Relaxed structures: amorphous Ti43Ge30Al27 oxide

A learned potential made each cell by melting and quenching, and DFT then relaxed it at 0 K.

A cell of the glass, with its volume free (Al10Ge10O65Ti15), relaxed in r2SCAN+rVV10:
100
Lattice="10.5051 0 0 0 10.5051 0 0 0 10.5051" pbc="T T T"
O 3.209 7.901 0.145
O 9.308 9.144 0.14
O 0.036 3.197 0.292
Ti 3.695 5.036 0.289
Ti 0.843 5.001 0.681
O 0.988 7.023 0.788
O 4.634 0.564 0.926
O 7.645 0.132 0.995
O 6.396 8.169 1.092
O 8.87 7.195 1.422
Ge 7.979 8.853 1.386
O 4.767 5.866 1.526
Ge 6.739 3.653 1.641
O 2.357 4.893 1.599
O 1.466 9.859 1.613
Ti 2.229 8.277 1.705
Al 9.918 2.775 1.926
O 8.102 2.602 2.02
O 10.008 4.636 2.242
O 7.143 5.249 2.276
Ge 5.398 7.314 2.255
O 9.816 1.023 2.404
O 4.069 8.541 2.435
Al 4.51 10.308 2.45
O 5.443 2.97 2.532
Ge 8.746 5.82 2.509
Al 7.978 0.75 2.683
O 1.075 2.606 2.727
O 8.44 9.313 3.036
Ti 1.054 0.529 3.07
O 6.124 0.051 3.204
O 1.515 7.569 3.242
O 3.075 0.22 3.415
O 6.02 7.289 3.873
O 9.169 6.569 4.029
Al 4.875 3.047 4.145
O 0.266 9.828 4.167
O 3.244 3.715 4.282
O 7.766 1.302 4.442
Ti 1.463 3.146 4.4
Ti 9.547 8.518 4.4
O 8.156 4.148 4.791
O 1.616 1.419 4.859
O 1.221 5.309 4.852
Ge 1.819 7.113 4.889
Ge 6.077 0.352 4.99
O 3.571 6.627 4.998
O 4.821 1.579 5.09
O 5.438 4.439 5.151
O 10.268 3.343 5.26
Al 5.036 7.714 5.26
O 4.769 9.482 5.258
Ti 9.812 5.273 5.433
Ti 3.009 10.438 5.371
Ge 8.579 2.49 5.547
Al 3.771 4.938 5.474
O 0.219 7.442 5.738
O 2.285 8.774 5.745
O 8.48 8.967 5.708
Al 6.912 4.547 6.119
O 8.203 5.806 6.543
O 6.71 0.079 6.605
O 9.328 1.365 6.695
O 7.24 2.854 6.722
O 5.557 7.013 6.755
O 2.702 0.631 6.999
O 3.109 4.354 6.955
Ti 8.831 10.184 7.053
O 0.014 5.29 7.185
O 0.073 9.758 7.257
Al 0.918 8.16 7.361
O 2.164 6.846 7.727
O 6.18 4.624 7.845
Ti 1.7 4.811 7.887
O 0.909 3.062 8.188
Al 6.061 10.326 8.239
Ti 8.969 5.869 8.265
Ge 5.923 6.315 8.304
Ti 1.543 0.401 8.397
O 8.767 3.968 8.549
O 10.047 7.513 8.45
O 4.821 9.125 8.553
O 1.894 9.113 8.696
O 7.79 10.014 8.68
Ti 6.985 3.073 8.78
O 5.596 1.465 8.931
Ti 3.44 7.975 8.915
O 7.459 6.747 8.999
Ge 9.979 2.674 9.158
O 4.455 6.24 9.253
O 10.357 0.862 9.36
O 2.66 1.111 9.603
O 8.268 1.948 9.575
O 2.031 5.037 9.715
Al 8.717 0.25 10.027
Ge 4.233 1.598 10.145
O 9.768 5.654 10.099
Ti 10.064 7.461 10.315
O 6.569 3.828 10.408
O 4.063 3.321 10.466

A cell of the glass, with its volume free (Al10Ge11O67Ti15), relaxed in r2SCAN+rVV10:
103
Lattice="10.9542 0 0 0 10.9542 0 0 0 10.9542" pbc="T T T"
O 3.366 1.71 0.235
O 1.202 3.744 0.187
O 9.087 4.39 0.314
O 5.018 9.077 0.317
Al 6.75 8.686 0.368
Al 10.534 3.364 0.46
Ti 2.884 3.569 0.462
O 6.517 3.691 0.483
O 8.356 1.442 0.905
O 2.864 5.571 0.864
O 2.016 9.7 0.979
O 7.478 7.395 1.326
O 7.65 9.803 1.408
O 5.795 0.987 1.465
Ti 7.97 3.424 1.701
O 10.468 8.726 1.681
Al 3.767 9.246 1.653
O 5.153 6.172 1.977
Al 4.236 1.542 2.064
O 10.089 3.028 2.11
Ti 7.311 0.524 2.195
O 3.454 3.193 2.163
Ge 3.467 6.235 2.41
O 2.788 7.846 2.371
Ti 8.765 8.561 2.469
Ti 1.048 8.91 2.591
O 7.555 4.823 2.682
O 3.735 10.856 2.679
Ti 6.711 6.44 2.765
O 9.418 6.716 2.856
O 5.097 8.758 2.868
O 7.562 2.24 3.172
O 0.714 5.111 3.191
O 8.984 10.241 3.439
O 0.831 10.504 3.442
Ti 0.169 3.427 3.645
O 4.768 2.232 3.839
O 7.463 7.967 3.789
O 3.532 5.276 3.882
Ge 4.93 10.134 3.893
O 6.386 0.154 3.996
Al 3.347 3.41 4.025
O 0.682 7.764 3.99
O 1.73 2.74 4.102
Ti 10.561 6.3 4.076
Ge 10.343 10.885 4.354
O 10.137 1.676 4.487
Ti 6.425 2.054 4.716
O 6.129 6.145 4.709
O 9.98 4.271 4.937
O 7.187 3.675 5.377
Ge 7.483 7.241 5.443
O 9.369 7.586 5.352
Al 4.598 5.484 5.497
O 4.272 9.865 5.477
Ti 9.209 2.725 5.756
O 3.773 3.858 5.759
O 7.867 1.288 5.936
O 10.52 10.184 5.958
O 3.965 7.014 6.073
O 5.413 1.809 6.438
O 6.629 8.443 6.409
Ge 10.218 8.567 6.538
O 8.028 6.082 6.697
Ti 4.495 8.525 6.689
Ge 7.169 4.627 7.013
O 0.618 7.568 7.008
O 10.443 2.268 7.056
O 5.422 4.873 7.153
Ti 4.41 3.025 7.347
O 8.232 3.272 7.492
Ti 6.989 1.413 7.636
O 2.99 8.803 7.901
O 9.061 8.812 7.871
O 6.722 10.704 7.916
Al 7.181 9.015 8.077
O 3.061 2.185 8.223
Ge 1.667 7.68 8.45
O 5.446 8.432 8.452
Ge 9.733 2.705 8.587
O 5.827 2.823 8.691
O 2.263 6.027 8.736
O 8.469 1.358 8.95
O 10.171 4.41 8.892
O 7.399 5.084 9.068
O 4.276 10.863 9.299
O 0.512 8.558 9.488
Ti 4.194 9.09 9.537
O 1.49 0.242 9.603
Ge 2.991 1.051 9.558
Al 9.512 8.624 9.636
Ge 9.001 5.379 9.784
O 7.648 8.85 9.822
O 3.84 4.17 9.92
Ti 5.852 4.348 9.934
Ge 3.449 6.083 10.106
O 5.217 6.15 10.099
O 9.539 6.939 10.085
O 10.39 2.082 10.201
O 2.985 7.845 10.256
Al 9.172 0.784 10.477
O 9.995 10.2 10.479
Al 0.859 9.932 10.592

A cell of the glass, with its volume free (Al8Ge11O64Ti15), relaxed in r2SCAN+rVV10:
98
Lattice="10.7037 0 0 0 10.7037 0 0 0 10.7037" pbc="T T T"
O 6.313 1.997 0.086
O 0.723 6.568 0.089
Ge 10.585 8.169 0.145
Ti 5.022 3.234 0.35
O 9.161 2.085 0.509
O 7.796 10.187 0.527
O 0.981 1.08 0.569
Ge 7.681 1.198 0.828
O 0.179 3.936 0.853
O 3.275 8.131 0.904
O 8.383 4.573 1.115
Ti 7.219 6.001 1.133
O 2.617 5.102 1.151
O 5.475 5.055 1.165
Ti 3.906 6.279 1.164
O 8.284 7.47 1.346
Al 0.895 5.446 1.52
Al 10.683 2.259 1.573
O 5.798 8.105 1.596
O 10.643 8.647 1.838
Ge 7.367 8.933 1.758
O 5.43 0.098 1.902
O 2.79 10.432 2.064
Ti 4.341 9.421 2.151
O 5.113 2.984 2.317
O 10.091 0.655 2.485
O 7.476 1.518 2.625
O 1.518 2.184 2.668
O 10.195 5.96 2.65
Ti 1.239 0.22 2.751
Al 5.684 1.457 2.939
O 1.725 6.668 2.938
O 7.166 5.38 3.013
Al 5.546 4.593 3.111
Ti 8.965 4.719 3.172
O 4.255 5.818 3.184
O 10.022 3.168 3.285
Ge 0.36 7.765 3.35
O 7.915 9.544 3.278
Al 8.658 0.403 3.454
O 4.461 9.24 3.901
O 1.173 9.31 3.901
Al 2.737 5.694 4.006
Ti 0.909 2.702 4.313
O 2.158 4.062 4.395
O 5.156 1.209 4.609
O 1.192 0.903 4.66
O 5.836 3.924 4.73
O 10.19 7.486 4.869
O 8.788 4.751 5.003
O 8.806 0.852 5.105
O 6.936 7.11 5.374
Ge 4.715 10.035 5.475
Al 1.598 10.03 5.553
Ge 5.27 2.621 5.694
O 2.545 6.066 5.697
Ge 7.82 5.791 5.991
O 3.195 10.613 6.04
O 6.353 10.096 6.131
O 4.679 8.308 6.295
O 1.672 8.356 6.297
O 0.94 3.108 6.383
O 10.671 9.958 6.395
O 3.816 3.082 6.532
Ti 9.014 0.044 6.644
Ti 2.555 4.361 6.559
Ti 10.39 8.024 6.589
Al 6.676 8.403 6.557
Ti 3.228 7.488 6.941
O 6.389 2.181 7.003
O 8.519 8.951 6.987
O 9.007 6.532 7.123
O 6.897 4.983 7.33
O 4.237 5.874 7.388
O 9.697 1.32 7.764
Ge 0.425 2.309 7.894
O 0.524 6.945 7.995
O 6.556 7.554 8.149
Ge 6.71 3.429 8.171
O 2.074 4.761 8.24
O 1.794 1.452 8.546
O 3.215 8.115 8.65
Ti 5.407 6.029 8.726
Ti 8.294 7 8.85
O 10.701 3.63 8.967
O 8.08 3.111 9.127
Ti 0.639 5.576 9.055
O 5.43 4.03 9.241
O 9.433 5.58 9.522
O 9.25 8.275 9.718
O 7.062 6.092 9.983
O 4.318 6.323 10.088
Ge 2.761 8.936 10.086
O 1.033 9.213 10.057
O 3.446 10.544 10.084
Ge 2.343 1.216 10.21
Ti 9.279 3.838 10.28
O 3.461 2.517 10.656

A cell of the glass, with its volume free (Al10Ge10O65Ti15), relaxed in r2SCAN+rVV10:
100
Lattice="10.8595 0 0 0 10.8595 0 0 0 10.8595" pbc="T T T"
O 9.721 3.306 0.004
O 5.127 9.312 0.007
Al 10.103 6.752 0.124
O 1.007 7.193 0.101
O 5.069 3.716 0.235
O 3.683 6.109 0.163
O 10.431 0.754 0.391
O 3.3 0.482 0.704
Ti 1.321 1.139 0.655
Ti 6.197 2.43 0.845
Ti 5.59 5.274 1.061
O 7.955 9.532 1.117
Al 2.391 6.931 1.157
O 6.094 7.216 1.306
O 7.957 1.385 1.393
O 8.951 7.083 1.441
O 3.055 8.495 1.368
O 1.234 2.745 1.544
Ge 10.627 3.675 1.489
O 7.218 4.107 1.503
O 10.724 5.429 1.499
Al 7.532 7.972 1.963
Ti 3.142 10.02 2.125
O 1.357 10.684 2.129
O 5.526 1.987 2.419
Ti 8.116 10.74 2.588
O 9.595 3.27 2.84
O 5.199 5.086 2.774
O 2.504 6.29 2.784
O 4.806 10.406 2.814
Al 9.918 6.394 2.857
O 0.041 7.915 3.047
Ge 8.035 4.102 3.1
O 9.753 10.592 3.091
Ti 0.461 9.586 3.449
O 7.553 8.801 3.531
O 8.388 5.748 3.581
Al 4.072 5.974 3.671
Ti 5.277 0.9 3.876
O 2.521 9.536 3.94
O 7.102 0.381 4.149
O 10.852 5.501 4.239
O 7.418 3.036 4.335
Al 1.651 5.95 4.309
O 4.568 7.474 4.351
O 3.875 1.86 4.648
O 3.016 4.783 4.587
Ge 3.784 8.886 4.961
Ti 7.05 9.461 5.198
O 0.216 9.712 5.24
O 5.09 10.124 5.319
Ge 3.475 3.322 5.497
O 1.857 7.129 5.507
O 10.314 2.038 5.592
Ti 8.573 2.654 5.752
Ti 9.927 5.746 5.879
O 9.362 7.481 5.892
O 5.006 3.954 6.094
O 8.83 4.376 6.193
O 8.455 10.011 6.219
O 6.352 8.293 6.428
O 2.085 3.127 6.545
Ti 9.998 9.06 6.455
O 3.352 8.829 6.702
Ge 0.604 2.213 6.907
O 7.741 1.858 7.12
Al 1.937 7.762 7.074
O 0.203 5.614 7.233
O 1.145 0.569 7.32
Ti 5.159 9.102 7.517
O 0.487 8.601 7.739
Ge 5.386 4.013 7.805
O 7.035 4.589 8.104
O 6.183 10.519 8.091
O 10.591 3.024 8.177
O 5.321 2.356 8.31
O 4.153 5.105 8.367
Ti 6.803 1.269 8.576
Al 0.105 4.643 8.724
O 2.245 7.201 8.723
O 4.919 7.787 8.702
O 3.722 10.722 8.726
Ge 1.984 0.307 8.83
Ge 2.936 5.703 9.436
O 8.439 0.31 9.627
O 9.622 5.555 9.633
Al 0.829 8.358 9.551
O 7.393 8.427 9.573
Ti 7.917 4.61 9.674
O 1.566 4.687 9.657
O 1.809 1.729 9.819
O 1.449 9.935 9.933
O 7.57 2.702 9.959
O 9.952 8.389 10.081
Ti 5.927 7.792 10.236
O 6.745 5.762 10.339
Al 8.586 9.489 10.285
Ge 4.467 10.809 10.347
O 5.82 1.029 10.469
Ge 8.974 1.641 10.76

A cell of the glass, with its volume free (Al10Ge10O65Ti15), relaxed in r2SCAN+rVV10:
100
Lattice="10.6895 0 0 0 10.6895 0 0 0 10.6895" pbc="T T T"
Ti 2.849 0.467 0.139
O 2.923 2.228 0.168
O 0.432 7.696 0.321
O 9.982 10.211 0.449
O 3.87 9.244 0.477
Ti 7.36 6.662 0.627
O 3.601 4.838 0.806
Ge 5.666 1.756 0.884
Ti 9.619 8.521 1.025
Al 1.787 6.873 1.126
Al 0.204 1.123 1.248
Ge 2.224 3.612 1.21
O 7.179 0.944 1.313
O 9.07 6.128 1.33
O 1.713 0.26 1.509
O 4.401 0.733 1.62
O 5.806 3.309 1.628
Ti 10.026 4.589 1.618
O 1.153 5.274 1.636
O 5.902 6.158 1.637
O 0.617 2.865 1.658
O 7.737 8.3 1.802
Ti 4.914 4.8 2.219
O 8.618 3.304 2.267
Al 3.791 9.337 2.269
O 2.724 7.768 2.375
O 9.908 0.877 2.741
Ti 8.136 1.463 2.728
O 3.236 3.198 2.696
O 10.085 8.779 2.927
O 5.269 8.845 3
Ti 6.974 8.857 3.317
Ti 3.506 1.546 3.543
O 9.588 5.135 3.581
O 3.134 10.32 3.605
O 7.878 10.463 3.709
O 4.048 5.749 3.795
Ti 7.89 4.131 3.886
O 6.15 4.654 3.924
Ge 2.809 6.947 4.012
Ti 9.881 10.115 4.02
O 1.163 6.429 4.095
O 7.524 2.315 4.258
O 5.069 1.515 4.353
O 7.366 7.686 4.666
Ge 10.482 5.798 4.925
O 0.75 10.31 4.925
O 2.374 1.808 4.971
Al 2.428 9.722 5.103
O 3.004 8.106 5.248
Al 4.899 4.908 5.338
O 10.387 1.987 5.464
O 8.479 4.261 5.617
Ti 6.241 1.913 5.751
O 3.234 4.428 5.778
O 9.773 7.01 5.95
O 8.987 9.639 5.878
O 0.362 4.558 6.044
Ge 8.327 7.969 6.078
O 5.656 3.437 6.204
Ti 1.246 1.28 6.278
Ge 9.342 3 6.434
O 5.395 6.205 6.419
O 2.515 10.509 6.682
O 8.131 1.686 6.761
Ge 1.947 4.405 6.852
O 5.784 0.639 7.047
Al 9.049 0.204 7.12
O 0.003 0.575 7.642
O 7.424 7.934 7.567
O 1.514 2.814 7.666
O 7.529 5.126 7.771
O 1.108 8.435 8.015
O 9.698 3.454 8.137
O 2.068 5.643 8.094
Ti 5.964 6.042 8.065
Al 2.514 9.652 8.23
O 3.816 8.439 8.372
Ge 5.401 0.675 8.711
O 10.037 6.306 8.745
O 8.794 10.161 8.699
O 4.692 5.066 8.852
O 3.745 0.29 9.018
Ti 8.797 5.028 9.036
Ti 0.986 7.047 9.022
Al 7.623 8.879 9.053
Ge 0.388 3.155 9.341
O 6.125 9.851 9.44
Al 10.502 10.652 9.379
O 1.557 10.283 9.618
Al 3.17 5.214 9.662
O 5.828 1.955 9.819
O 6.016 7.387 9.782
Ge 4.753 8.612 9.787
O 1.731 4.103 10.022
O 0.004 1.618 10.126
O 2.559 6.788 10.233
O 7.455 5.238 10.263
O 8.496 7.996 10.265
O 9.886 4.111 10.447

A cell of the glass, with its volume free (Al8Ge11O64Ti15), relaxed in r2SCAN+rVV10:
98
Lattice="10.4602 0 0 0 10.4602 0 0 0 10.4602" pbc="T T T"
O 7.074 0.108 0.027
Ti 3.841 6.612 0.345
O 7.301 7.764 0.538
O 1.861 2.329 0.594
O 8.094 5.297 0.57
O 9.803 8.007 0.606
Ti 8.307 9.266 0.687
O 9.855 0.644 0.991
O 9.792 3.356 0.991
O 3.003 5.156 1.018
Ti 7.875 3.43 1.198
Ti 0.96 7.529 1.423
Ge 2.633 3.559 1.595
Ti 6.708 6.163 1.643
O 5.259 9.808 1.6
Ge 4.303 0.914 1.705
O 4.207 2.771 1.834
O 0.329 5.977 1.859
O 4.987 6.817 1.98
O 6.453 4.267 2.252
O 2.759 7.911 2.324
O 2.76 0.479 2.413
Al 0.039 4.326 2.355
O 0.551 9.256 2.511
O 8.003 9.786 2.533
O 8.082 2.011 2.583
Ti 9.568 0.484 2.702
O 1.577 3.781 2.927
O 7.713 6.695 3.019
O 5.521 1.249 3.061
Ge 2.193 9.457 3.069
Al 5.466 3.063 3.241
Al 6.305 10.085 3.189
O 9.155 4.422 3.528
O 10.289 1.944 3.675
Ti 4.273 7.477 3.676
O 5.392 8.747 3.918
Ge 8.559 2.882 4.106
O 4.127 3.52 4.367
Ge 8.604 6.488 4.525
O 6.729 3.054 4.6
O 10.323 6.643 4.586
O 2.768 8.923 4.626
O 9.901 10.172 4.605
O 2.634 5.945 4.677
O 5.189 6.198 4.681
O 7.083 0.061 4.937
O 2.259 1.363 4.94
Ge 4.02 5.041 5.242
Ti 0.523 1.3 5.397
O 8.065 7.953 5.449
Ge 8.531 9.6 5.512
Al 1.184 6.265 5.611
O 8.645 2.029 5.654
O 7.881 5.414 5.706
O 5.025 1.381 5.833
Ge 6.793 1.669 5.815
Ti 3.523 2.249 5.972
Al 2.343 9.095 6.335
O 0.508 2.796 6.375
O 1.767 7.487 6.704
O 1.033 10.265 6.651
O 3.948 4.217 6.817
O 0.883 5.318 7.094
O 8.826 10.149 7.142
O 3.814 9.173 7.195
Ti 7.285 5.868 7.353
O 5.706 6.888 7.381
O 2.976 1.655 7.581
O 6.919 1.759 7.6
Ge 0.067 3.878 7.708
O 8.806 4.234 7.945
O 6.316 4.38 8.065
Ge 5.021 8.345 8.059
Ti 0.136 10.024 8.333
O 8.252 6.903 8.448
Ti 1.513 6.747 8.54
O 6.138 9.679 8.454
Al 7.632 3.081 8.596
Ti 7.769 0.313 8.71
Ge 4.6 4.763 8.652
O 3.312 6.068 8.73
O 0.776 8.454 8.654
O 8.968 1.773 9.104
O 0.873 3.201 9.067
O 1.08 0.701 9.364
Ti 2.797 1.906 9.352
O 3.865 3.355 9.4
O 0.104 5.904 9.437
O 9.022 9.602 9.413
O 4.584 8.291 9.811
O 5.29 5.647 10.143
Ti 9.032 6.574 10.056
O 4.145 0.755 10.317
Al 0.061 2.037 10.297
O 7.015 2.921 10.261
Al 5.405 9.842 10.25
O 2.049 7.338 10.4
